Relaxed structures: C2/m CuAl(10-1) on R-3m RbDyO2(10-14)

2 cells of CuAl(10-1) on 3 of RbDyO2(10-14), with [010] along [3-2-1-1]; the film is strained by +3.0% and −3.4% in the plane and +0.4% along its normal. The learned potential PET-MAD placed the film on the substrate, for up to three pairs of terminations. DFT then relaxed up to 6 Å on each side of the interface, with the rest of the substrate held and the rest of the film rigid, and the same atoms of each slab alone.

The interface (40 Al, 40 Cu, 24 Dy, 48 O and 24 Rb atoms), relaxed in r2SCAN+rVV10:
176
Lattice="3.4664 7.6131 0 -6.9329 7.6131 0 0 0 48" pbc="T T F"
Rb -1.725 4.134 7.311
Rb 1.741 4.134 7.311
Rb -1.725 11.747 7.311
O -3.47 6.509 7.598
O -0.004 6.509 7.598
O -3.47 14.122 7.598
Dy -5.202 7.896 7.859
Dy -1.736 7.896 7.859
Dy 1.731 7.896 7.859
O -0.003 1.851 7.966
O -3.469 9.465 7.966
O -0.003 9.465 7.966
O -5.201 8.079 10.035
O -1.735 8.079 10.035
O 1.732 8.079 10.035
Dy -0.001 2.004 10.243
Rb -3.463 5.701 10.248
Rb 0.003 5.701 10.248
Dy -3.468 9.617 10.243
Dy -0.001 9.617 10.243
Rb -3.463 13.315 10.248
O -1.735 3.46 10.528
O -5.201 11.073 10.528
O -1.735 11.073 10.528
O 0 2.028 12.581
O -3.466 9.642 12.581
O 0 9.642 12.581
Dy -1.733 3.528 12.83
Rb -5.2 7.335 12.83
Rb -1.733 7.335 12.83
Rb 1.733 7.335 12.83
Dy -5.2 11.141 12.83
Dy -1.733 11.141 12.83
O -3.466 5.027 13.08
O 0 5.027 13.08
O -3.466 12.64 13.08
O -1.733 3.607 15.134
O -5.2 11.22 15.134
O -1.733 11.22 15.134
Rb 0 1.3 15.384
Dy -3.466 5.106 15.384
Dy 0 5.106 15.384
Rb -3.466 8.913 15.384
Rb 0 8.913 15.384
Dy -3.466 12.719 15.384
O -5.2 6.606 15.633
O -1.733 6.606 15.633
O 1.733 6.606 15.633
O -3.466 5.185 17.688
O 0 5.185 17.688
O -3.466 12.798 17.688
Rb -1.733 2.878 17.937
Dy -5.2 6.685 17.937
Dy -1.733 6.685 17.937
Dy 1.733 6.685 17.937
Rb -5.2 10.491 17.937
Rb -1.733 10.491 17.937
O 0 0.571 18.187
O -3.466 8.184 18.187
O 0 8.184 18.187
O -5.2 6.764 20.241
O -1.733 6.763 20.241
O 1.733 6.763 20.241
Dy 0 0.65 20.491
Rb -3.466 4.456 20.491
Rb 0 4.456 20.491
Dy -3.466 8.263 20.491
Dy 0 8.263 20.491
Rb -3.466 12.069 20.491
O -1.733 2.149 20.741
O -5.2 9.762 20.741
O -1.733 9.762 20.741
O -3.462 8.354 22.745
O 0.006 0.714 22.797
O 0.009 8.349 22.792
Rb -1.637 5.959 22.962
Dy -5.194 9.779 23.05
Dy -1.703 9.846 23.029
Dy -1.726 2.214 23.064
Rb -5.241 6.031 23.058
Rb 1.672 6.028 23.178
O 0.003 11.35 23.265
O -3.546 11.324 23.444
O 0.115 3.63 23.511
O -1.703 9.979 25.224
O -1.797 2.297 25.281
Rb -3.204 7.489 25.283
O -1.664 5.158 25.484
Dy -3.4 3.8 25.555
Rb 3.096 7.565 25.716
Dy -3.391 11.316 25.685
Dy -0.14 3.731 25.805
O -5.018 9.68 25.757
O -1.859 13.082 25.776
Rb -0.097 7.771 25.986
O 1.739 4.982 26.445
Al -4.972 9.051 27.503
Al -5.252 5.795 27.557
Al 1.56 5.195 28.268
Al -1.455 10.846 28.292
Al -3.138 7.208 28.403
Cu 0.887 9.933 28.461
Cu -0.849 6.149 28.586
Al -0.295 1.359 28.858
Al -2.712 4.65 29.04
Cu -0.518 3.812 29.338
Cu 1.241 7.489 29.342
Al -0.907 8.457 29.433
Cu -3.114 9.439 29.45
Cu -3.444 14.157 29.39
Cu -5.274 10.477 29.522
Cu -4.688 5.592 29.94
Al -3.344 11.845 30.256
Al -5.047 8.033 30.4
Cu -2.654 6.984 30.739
Cu -0.97 10.786 30.691
Al -0.337 5.98 30.897
Al 1.329 9.786 30.85
Al 0.326 3.362 31.613
Al 2.095 7.192 31.595
Cu -4.247 9.979 31.824
Cu -2.597 13.778 31.893
Al -1.909 8.92 32.139
Al -3.62 5.11 32.185
Cu -3.949 7.55 32.83
Cu -2.214 11.353 32.825
Al -6.06 8.49 32.949
Al -4.356 12.268 32.879
Cu -1.73 6.56 32.99
Cu -0.005 10.361 32.96
Cu -1.256 1.776 33.104
Cu 0.479 5.58 33.145
Al -1.552 4.194 33.773
Al 0.181 8.001 33.773
Cu 0.797 3.159 34.06
Cu 2.531 6.966 34.06
Al -3.816 9.777 34.265
Al -2.082 13.584 34.265
Al -3.096 7.137 35.056
Al -1.363 10.944 35.056
Cu -0.776 6.14 35.261
Cu 0.958 9.947 35.261
Al -0.155 1.296 35.548
Al 1.578 5.103 35.548
Cu -0.468 3.721 36.14
Cu 1.265 7.528 36.14
Cu -5.173 10.349 36.329
Cu -3.44 14.155 36.329
Al -2.578 4.636 36.427
Al -0.845 8.443 36.427
Cu -4.714 5.572 36.551
Cu -2.981 9.378 36.551
Al -5.069 8.013 37.223
Al -3.335 11.819 37.223
Cu -2.617 6.941 37.37
Cu -0.884 10.747 37.37
Al -0.289 5.921 37.669
Al 1.445 9.728 37.669
Al 0.457 3.287 38.343
Al 2.19 7.093 38.343
Cu -4.263 9.939 38.829
Cu -2.53 13.746 38.829
Al -3.698 5.118 39.035
Al -1.965 8.925 39.035
Cu -3.925 7.506 39.375
Cu -2.192 11.313 39.375
Cu -1.706 6.523 39.65
Cu 0.027 10.33 39.65
Cu -1.226 1.734 39.929
Cu 0.507 5.541 39.929
Al -5.987 8.394 40.016
Al -4.253 12.201 40.016
Al -1.492 4.141 40.239
Al 0.241 7.948 40.239
Cu 0.768 3.143 40.679
Cu 2.502 6.95 40.679

The strained slab of C2/m CuAl(10-1) alone (40 Al and 40 Cu atoms), relaxed in r2SCAN+rVV10:
80
Lattice="3.4664 7.6131 0 -6.9329 7.6131 0 0 0 26.88" pbc="T T F"
Al -4.923 8.758 6.947
Al -2.1 13.634 6.914
Al -3.008 7.116 7.447
Al -1.435 11.052 7.377
Cu -0.773 6.146 7.787
Cu 0.865 9.993 7.771
Al -0.336 1.339 8.03
Al 1.483 5.182 8.238
Al -2.658 4.692 8.389
Al -0.927 8.505 8.421
Cu -0.529 3.756 8.681
Cu 1.211 7.576 8.692
Cu -3.068 9.415 8.72
Cu -5.277 10.388 8.822
Cu -3.492 14.213 8.86
Cu -4.679 5.599 9.179
Al -3.257 11.794 9.544
Al -5 8.007 9.658
Cu -2.666 7.013 9.942
Cu -0.942 10.773 9.875
Al 1.335 9.801 10.134
Al -0.431 6.03 10.179
Al 0.342 3.382 10.901
Al 2.075 7.21 10.912
Cu -4.23 9.966 11.101
Cu -2.56 13.795 11.177
Al -1.874 8.924 11.314
Al -3.587 5.112 11.394
Cu -3.929 7.564 12.082
Cu -2.192 11.363 12.056
Cu -1.724 6.585 12.249
Al -6.052 8.5 12.201
Cu -0.002 10.371 12.223
Al -4.327 12.276 12.166
Cu -1.245 1.795 12.384
Cu 0.494 5.593 12.396
Al -1.54 4.209 13.035
Al 0.194 8.015 13.035
Cu 0.81 3.174 13.321
Cu 2.544 6.98 13.321
Al -3.803 9.792 13.527
Al -2.069 13.599 13.527
Al -3.083 7.152 14.317
Al -1.35 10.959 14.317
Cu -0.763 6.155 14.522
Cu 0.971 9.961 14.522
Al -0.142 1.311 14.81
Al 1.591 5.117 14.81
Cu -0.455 3.736 15.402
Cu 1.278 7.543 15.402
Cu -5.16 10.364 15.59
Cu -3.427 14.17 15.59
Al -2.565 4.651 15.689
Al -0.832 8.458 15.689
Cu -4.701 5.586 15.813
Cu -2.968 9.393 15.813
Al -5.056 8.027 16.484
Al -3.322 11.834 16.484
Cu -2.604 6.955 16.632
Cu -0.871 10.762 16.632
Al -0.276 5.936 16.931
Al 1.458 9.742 16.931
Al 0.47 3.301 17.604
Al 2.203 7.108 17.604
Cu -4.25 9.954 18.09
Cu -2.517 13.761 18.09
Al -3.685 5.133 18.296
Al -1.952 8.94 18.296
Cu -3.912 7.521 18.636
Cu -2.179 11.328 18.636
Cu -1.693 6.538 18.911
Cu 0.04 10.345 18.911
Cu -1.214 1.749 19.19
Cu 0.52 5.555 19.19
Al -5.974 8.409 19.278
Al -4.24 12.216 19.278
Al -1.479 4.156 19.501
Al 0.254 7.963 19.501
Cu 0.782 3.158 19.94
Cu 2.515 6.965 19.94

The interface (40 Al, 40 Cu, 24 Dy, 48 O and 24 Rb atoms), relaxed in r2SCAN+rVV10:
176
Lattice="3.4664 7.6131 0 -6.9329 7.6131 0 0 0 48" pbc="T T F"
Rb -1.725 4.134 7.204
Rb 1.741 4.134 7.204
Rb -1.725 11.747 7.204
O -3.47 6.509 7.491
O -0.004 6.509 7.491
O -3.47 14.122 7.491
Dy -5.202 7.896 7.752
Dy -1.736 7.896 7.752
Dy 1.731 7.896 7.752
O -0.003 1.851 7.859
O -3.469 9.465 7.859
O -0.003 9.465 7.859
O -5.201 8.079 9.928
O -1.735 8.079 9.928
O 1.732 8.079 9.928
Dy -0.001 2.004 10.136
Rb -3.463 5.701 10.141
Rb 0.003 5.701 10.141
Dy -3.468 9.617 10.136
Dy -0.001 9.617 10.136
Rb -3.463 13.315 10.141
O -1.735 3.46 10.421
O -5.201 11.073 10.421
O -1.735 11.073 10.421
O 0 2.028 12.474
O -3.466 9.642 12.474
O 0 9.642 12.474
Dy -1.733 3.528 12.723
Rb -5.2 7.335 12.723
Rb -1.733 7.335 12.723
Rb 1.733 7.335 12.723
Dy -5.2 11.141 12.723
Dy -1.733 11.141 12.723
O -3.466 5.027 12.973
O 0 5.027 12.973
O -3.466 12.64 12.973
O -1.733 3.607 15.027
O -5.2 11.22 15.027
O -1.733 11.22 15.027
Rb 0 1.3 15.277
Dy -3.466 5.106 15.277
Dy 0 5.106 15.277
Rb -3.466 8.913 15.277
Rb 0 8.913 15.277
Dy -3.466 12.719 15.277
O -5.2 6.606 15.526
O -1.733 6.606 15.526
O 1.733 6.606 15.526
O -3.466 5.185 17.581
O 0 5.185 17.581
O -3.466 12.798 17.581
Rb -1.733 2.878 17.831
Dy -5.2 6.685 17.831
Dy -1.733 6.685 17.831
Dy 1.733 6.685 17.831
Rb -5.2 10.491 17.831
Rb -1.733 10.491 17.831
O 0 0.571 18.08
O -3.466 8.184 18.08
O 0 8.184 18.08
O -5.2 6.764 20.134
O -1.733 6.763 20.134
O 1.733 6.763 20.134
Dy 0 0.65 20.384
Rb -3.466 4.456 20.384
Rb 0 4.456 20.384
Dy -3.466 8.263 20.384
Dy 0 8.263 20.384
Rb -3.466 12.069 20.384
O -1.733 2.149 20.634
O -5.2 9.762 20.634
O -1.733 9.762 20.634
O 0.013 0.714 22.688
O -3.479 8.34 22.668
O 0.014 8.348 22.674
Dy -1.714 2.209 22.903
Rb -1.734 6.053 22.907
Dy -1.741 9.803 22.945
Rb -5.161 6.089 23.027
Dy -5.197 9.813 22.97
Rb 1.738 6.08 23.068
O 0.046 3.726 23.219
O -0.034 11.321 23.205
O -3.458 11.383 23.386
O -1.695 2.262 25.124
O -1.751 9.835 25.159
O -5.203 9.893 25.21
O -1.764 5.164 25.394
Dy 0.09 11.295 25.433
Dy -0.082 3.775 25.465
Rb -0.037 7.733 25.581
Dy -3.453 11.161 25.598
Rb -6.82 7.616 25.776
Rb -3.387 7.46 25.998
O 1.826 5.235 26.221
O -1.677 12.447 26.417
Al 1.499 5.699 27.914
Al -1.387 12.101 28.163
Al -0.074 2.207 28.252
Cu -2.467 3.239 28.365
Cu -0.687 6.996 28.541
Cu -1.021 9.621 29.033
Al -0.667 4.658 29.135
Al 1.095 8.502 29.102
Cu -2.817 5.612 29.24
Al -2.901 8.064 29.217
Cu -3.223 10.498 29.323
Cu -4.952 6.669 29.438
Cu 3.208 7.59 29.471
Cu 1.47 3.789 29.591
Al -3.415 12.818 30.055
Al -5.244 9.032 30.171
Cu 1.193 6.221 30.426
Cu -0.685 2.446 30.564
Al -2.951 3.435 30.719
Al -1.115 6.944 30.879
Al -1.875 9.772 31.42
Al -3.658 5.997 31.495
Cu -5.976 7.051 31.708
Cu -4.186 10.863 31.704
Al 0.343 4.302 31.941
Al 2.064 8.09 31.912
Cu 2.39 5.668 32.637
Cu 0.644 1.866 32.654
Al -4.164 8.546 32.748
Al -2.42 12.341 32.71
Cu -1.562 2.841 32.824
Cu 0.211 6.644 32.868
Cu -2.041 7.631 32.983
Cu -0.316 11.425 32.982
Al -1.75 5.21 33.612
Al -0.017 9.016 33.612
Cu -4.1 6.244 33.899
Cu -2.367 10.051 33.899
Al -6.42 7.239 34.104
Al -4.687 11.046 34.104
Al -0.206 2.266 34.894
Al 1.527 6.073 34.894
Cu -2.527 3.264 35.099
Cu -0.794 7.07 35.099
Al -3.147 8.107 35.387
Al -1.414 11.914 35.387
Cu -2.83 5.682 36.001
Cu -1.097 9.488 36.001
Cu -5.053 6.664 36.164
Cu -3.32 10.471 36.164
Cu 1.399 3.836 36.335
Al -0.722 4.764 36.267
Cu 3.133 7.642 36.335
Al 1.011 8.57 36.267
Al -5.188 9.013 37.053
Al -3.455 12.819 37.053
Cu -0.627 2.435 37.28
Cu 1.106 6.242 37.28
Al -2.995 3.477 37.504
Al -1.262 7.284 37.504
Al -3.742 6.112 38.226
Al -2.009 9.919 38.226
Cu -5.989 7.081 38.452
Cu -4.256 10.888 38.452
Al 0.356 4.295 38.874
Al 2.09 8.101 38.874
Cu 0.61 1.898 39.482
Cu -1.621 2.882 39.523
Cu 2.343 5.705 39.482
Cu 0.112 6.689 39.523
Cu -2.085 7.665 39.759
Cu -0.352 11.471 39.759
Al -4.228 8.608 39.944
Al -2.494 12.415 39.944
Al -1.838 5.266 40.156
Al -0.105 9.072 40.156
Cu -4.127 6.273 40.595
Cu -2.393 10.08 40.595
Al -6.459 7.308 40.844
Al -4.726 11.115 40.844

The strained slab of C2/m CuAl(10-1) alone (40 Al and 40 Cu atoms), relaxed in r2SCAN+rVV10:
80
Lattice="3.4664 7.6131 0 -6.9329 7.6131 0 0 0 25.92" pbc="T T F"
Al -0.059 2.186 6.556
Al 1.672 5.986 6.555
Cu -2.394 3.216 6.82
Cu -0.662 7.019 6.821
Al -2.951 8.025 7.225
Al -1.218 11.831 7.225
Al -0.564 4.685 7.489
Al 1.171 8.491 7.468
Cu -2.715 5.635 7.672
Cu -0.979 9.44 7.674
Cu -4.917 6.606 7.88
Cu -3.182 10.412 7.88
Cu 1.522 3.782 7.971
Cu 3.253 7.59 7.977
Al -5.173 9.002 8.56
Al -3.44 12.809 8.561
Cu -0.554 2.413 8.985
Cu 1.178 6.219 8.984
Al -2.795 3.376 9.198
Al -1.061 7.186 9.198
Al -3.552 5.999 9.933
Al -1.819 9.807 9.934
Cu -5.91 7.045 10.165
Cu -4.178 10.852 10.163
Al 0.381 4.285 10.373
Al 2.113 8.092 10.371
Cu 0.698 1.853 11.122
Cu 2.431 5.66 11.121
Al -4.108 8.538 11.189
Al -2.375 12.344 11.19
Cu -1.504 2.829 11.283
Cu 0.23 6.637 11.282
Cu -1.991 7.617 11.428
Cu -0.257 11.424 11.428
Al -1.7 5.202 12.072
Al 0.033 9.009 12.072
Cu -4.05 6.237 12.358
Cu -2.317 10.044 12.358
Al -6.37 7.232 12.564
Al -4.637 11.039 12.564
Al -0.157 2.259 13.354
Al 1.577 6.066 13.354
Cu -2.477 3.256 13.559
Cu -0.744 7.063 13.559
Al -3.098 8.1 13.847
Al -1.365 11.907 13.847
Cu -2.781 5.675 14.46
Cu -1.048 9.481 14.46
Cu -5.003 6.657 14.624
Cu -3.27 10.464 14.624
Al -0.673 4.757 14.726
Al 1.06 8.563 14.726
Cu 1.449 3.829 14.794
Cu 3.182 7.635 14.794
Al -5.138 9.006 15.512
Al -3.405 12.812 15.512
Cu -0.578 2.428 15.739
Cu 1.156 6.234 15.739
Al -2.945 3.47 15.964
Al -1.212 7.276 15.964
Al -3.693 6.105 16.685
Al -1.96 9.912 16.685
Cu -5.939 7.074 16.912
Cu -4.206 10.88 16.912
Al 0.406 4.287 17.333
Al 2.139 8.094 17.333
Cu 0.659 1.891 17.942
Cu 2.392 5.697 17.942
Cu -1.571 2.875 17.982
Cu 0.162 6.682 17.982
Cu -2.035 7.658 18.219
Cu -0.302 11.464 18.219
Al -4.178 8.601 18.404
Al -2.445 12.408 18.404
Al -1.788 5.259 18.615
Al -0.055 9.065 18.615
Cu -4.077 6.266 19.054
Cu -2.344 10.072 19.054
Al -6.41 7.301 19.303
Al -4.677 11.108 19.303

The interface (40 Al, 40 Cu, 24 Dy, 48 O and 24 Rb atoms), relaxed in r2SCAN+rVV10:
176
Lattice="3.4664 7.6131 0 -6.9329 7.6131 0 0 0 48" pbc="T T F"
Rb -1.725 4.134 7.23
Rb 1.741 4.134 7.23
Rb -1.725 11.747 7.23
O -3.47 6.509 7.518
O -0.004 6.509 7.518
O -3.47 14.122 7.518
Dy -5.202 7.896 7.778
Dy -1.736 7.896 7.778
Dy 1.731 7.896 7.778
O -0.003 1.851 7.886
O -3.469 9.465 7.886
O -0.003 9.465 7.886
O -5.201 8.079 9.954
O -1.735 8.079 9.954
O 1.732 8.079 9.954
Dy -0.001 2.004 10.162
Rb -3.463 5.701 10.167
Rb 0.003 5.701 10.167
Dy -3.468 9.617 10.162
Dy -0.001 9.617 10.162
Rb -3.463 13.315 10.167
O -1.735 3.46 10.447
O -5.201 11.073 10.447
O -1.735 11.073 10.447
O 0 2.028 12.5
O -3.466 9.642 12.5
O 0 9.642 12.5
Dy -1.733 3.528 12.749
Rb -5.2 7.335 12.749
Rb -1.733 7.335 12.749
Rb 1.733 7.335 12.749
Dy -5.2 11.141 12.749
Dy -1.733 11.141 12.749
O -3.466 5.027 12.999
O 0 5.027 12.999
O -3.466 12.64 12.999
O -1.733 3.607 15.053
O -5.2 11.22 15.053
O -1.733 11.22 15.053
Rb 0 1.3 15.303
Dy -3.466 5.106 15.303
Dy 0 5.106 15.303
Rb -3.466 8.913 15.303
Rb 0 8.913 15.303
Dy -3.466 12.719 15.303
O -5.2 6.606 15.553
O -1.733 6.606 15.553
O 1.733 6.606 15.553
O -3.466 5.185 17.607
O 0 5.185 17.607
O -3.466 12.798 17.607
Rb -1.733 2.878 17.857
Dy -5.2 6.685 17.857
Dy -1.733 6.685 17.857
Dy 1.733 6.685 17.857
Rb -5.2 10.491 17.857
Rb -1.733 10.491 17.857
O 0 0.571 18.106
O -3.466 8.184 18.106
O 0 8.184 18.106
O -5.2 6.764 20.161
O -1.733 6.763 20.161
O 1.733 6.763 20.161
Dy 0 0.65 20.41
Rb -3.466 4.456 20.41
Rb 0 4.456 20.41
Dy -3.466 8.263 20.41
Dy 0 8.263 20.41
Rb -3.466 12.069 20.41
O -1.733 2.149 20.66
O -5.2 9.762 20.66
O -1.733 9.762 20.66
O 0.018 0.733 22.695
O -0.025 8.33 22.712
O -3.449 8.353 22.683
Dy -1.724 2.178 22.985
Rb -1.708 6.005 23.025
Rb -5.226 6.072 23.017
Rb 1.756 6.069 22.958
Dy -5.198 9.819 22.954
Dy -1.728 9.823 22.951
O -3.423 11.342 23.23
O -0.007 3.706 23.261
O -0.018 11.315 23.29
O -1.729 2.284 25.188
O -5.132 9.93 25.199
Rb -3.424 7.672 25.358
O -1.789 9.906 25.371
Dy -3.508 11.52 25.442
Dy 0.09 3.694 25.485
O 1.703 5.212 25.502
Dy -0.012 11.29 25.533
Rb 0.095 7.53 25.635
O -1.614 12.961 25.724
O -1.695 5.127 25.971
Rb 3.416 7.659 26.052
Cu -2.068 9.774 27.503
Cu -4.507 5.895 27.603
Al -1.805 5.168 27.754
Cu -2.114 7.46 28.614
Al -4.238 8.385 28.589
Cu -0.302 11.312 28.585
Cu -1.593 2.724 28.7
Al -0.082 8.893 28.68
Al -2.556 11.993 28.72
Cu 0.076 6.475 28.834
Cu 0.575 1.695 29.022
Cu 2.296 5.463 28.969
Al 0.284 4.104 29.404
Al 2.143 7.845 29.485
Cu -6.019 6.814 29.608
Cu -4.393 10.678 29.708
Al -3.741 5.883 29.942
Al -2.21 9.644 30.054
Al -1.331 7.056 30.842
Al 0.412 10.89 30.822
Cu -0.725 2.262 31.051
Cu 1.016 6.018 31.063
Al -5.241 8.772 31.235
Al -3.54 12.595 31.267
Cu 3.103 7.421 31.923
Cu 1.352 3.591 31.962
Al -0.778 4.546 32.039
Al 0.956 8.353 32.017
Cu -5.106 6.434 32.082
Cu -3.386 10.25 32.147
Cu -2.904 5.464 32.27
Cu -1.171 9.27 32.294
Al -3.206 7.88 32.923
Al -1.469 11.696 32.92
Cu -2.572 3.035 33.213
Cu -0.839 6.842 33.213
Al -0.252 2.04 33.418
Al 1.481 5.847 33.418
Al -4.733 10.82 34.208
Al -2.999 14.626 34.208
Cu -4.145 6.016 34.413
Cu -2.412 9.822 34.413
Al -1.792 4.979 34.701
Al -0.058 8.785 34.701
Cu -2.109 7.415 35.397
Cu -0.376 11.221 35.397
Cu -1.623 2.619 35.504
Cu 0.11 6.426 35.504
Al -4.223 8.324 35.527
Al -2.49 12.131 35.527
Cu 0.588 1.642 35.678
Cu 2.321 5.449 35.678
Al 0.233 4.084 36.359
Al 1.966 7.89 36.359
Cu -5.992 6.822 36.553
Cu -4.259 10.628 36.553
Al -3.675 5.808 36.84
Al -1.942 9.615 36.84
Al -1.205 6.98 37.594
Al 0.529 10.786 37.594
Cu -0.679 2.201 37.85
Cu 1.054 6.008 37.85
Al -5.257 8.776 38.145
Al -3.524 12.583 38.145
Cu 1.362 3.589 38.575
Cu 3.095 7.396 38.575
Cu -5.043 6.402 38.896
Cu -3.31 10.208 38.896
Cu -2.829 5.416 39.082
Cu -1.096 9.222 39.082
Al -0.683 4.459 39.328
Al 1.05 8.266 39.328
Al -3.1 7.828 39.584
Al -1.367 11.635 39.584
Cu -2.517 2.991 39.951
Cu -0.783 6.798 39.951
Al -0.198 1.929 40.34
Al 1.535 5.736 40.34
Al -4.724 10.707 40.816
Al -2.991 14.513 40.816

The strained slab of C2/m CuAl(10-1) alone (40 Al and 40 Cu atoms), relaxed in r2SCAN+rVV10:
80
Lattice="3.4664 7.6131 0 -6.9329 7.6131 0 0 0 26.88" pbc="T T F"
Cu -4.153 6.052 6.954
Cu -2.421 9.86 6.954
Al -1.875 5.045 7.294
Al -0.143 8.852 7.294
Al -4.295 8.403 7.621
Al -2.561 12.209 7.625
Cu -2.141 7.45 7.657
Cu -0.407 11.257 7.654
Cu -1.673 2.668 7.915
Cu 0.061 6.475 7.915
Cu 0.546 1.685 8.195
Cu 2.28 5.492 8.196
Al 0.32 4.074 8.56
Al 2.054 7.881 8.557
Cu -6.046 6.873 8.743
Cu -4.313 10.679 8.742
Al -3.827 5.907 9.26
Al -2.097 9.707 9.26
Al -1.326 7.087 9.935
Al 0.405 10.894 9.934
Cu -0.752 2.259 10.2
Cu 0.982 6.065 10.2
Al -5.24 8.796 10.358
Al -3.509 12.602 10.36
Cu 1.364 3.619 11.047
Cu 3.098 7.427 11.048
Al -0.78 4.556 11.168
Al 0.953 8.363 11.168
Cu -5.124 6.463 11.28
Cu -3.391 10.269 11.28
Cu -2.895 5.475 11.449
Cu -1.161 9.282 11.449
Al -3.198 7.897 12.038
Al -1.465 11.703 12.039
Cu -2.572 3.045 12.347
Cu -0.838 6.852 12.347
Al -0.252 2.05 12.552
Al 1.481 5.857 12.552
Al -4.732 10.83 13.342
Al -2.999 14.637 13.342
Cu -4.145 6.026 13.547
Cu -2.412 9.833 13.547
Al -1.791 4.989 13.835
Al -0.058 8.795 13.835
Cu -2.108 7.425 14.531
Cu -0.375 11.231 14.531
Cu -1.622 2.629 14.638
Cu 0.111 6.436 14.638
Al -4.223 8.335 14.66
Al -2.49 12.141 14.66
Cu 0.589 1.652 14.811
Cu 2.322 5.459 14.811
Al 0.233 4.094 15.493
Al 1.967 7.9 15.493
Cu -5.991 6.832 15.687
Cu -4.258 10.638 15.687
Al -3.675 5.819 15.974
Al -1.942 9.625 15.974
Al -1.204 6.99 16.727
Al 0.529 10.796 16.727
Cu -0.678 2.212 16.983
Cu 1.055 6.018 16.983
Al -5.256 8.786 17.278
Al -3.523 12.593 17.278
Cu 1.362 3.599 17.709
Cu 3.095 7.406 17.709
Cu -5.043 6.412 18.03
Cu -3.31 10.218 18.03
Cu -2.828 5.426 18.216
Cu -1.095 9.232 18.216
Al -0.682 4.469 18.462
Al 1.051 8.276 18.462
Al -3.1 7.838 18.717
Al -1.367 11.645 18.717
Cu -2.516 3.001 19.085
Cu -0.783 6.808 19.085
Al -0.197 1.94 19.474
Al 1.536 5.746 19.474
Al -4.724 10.717 19.95
Al -2.99 14.523 19.95
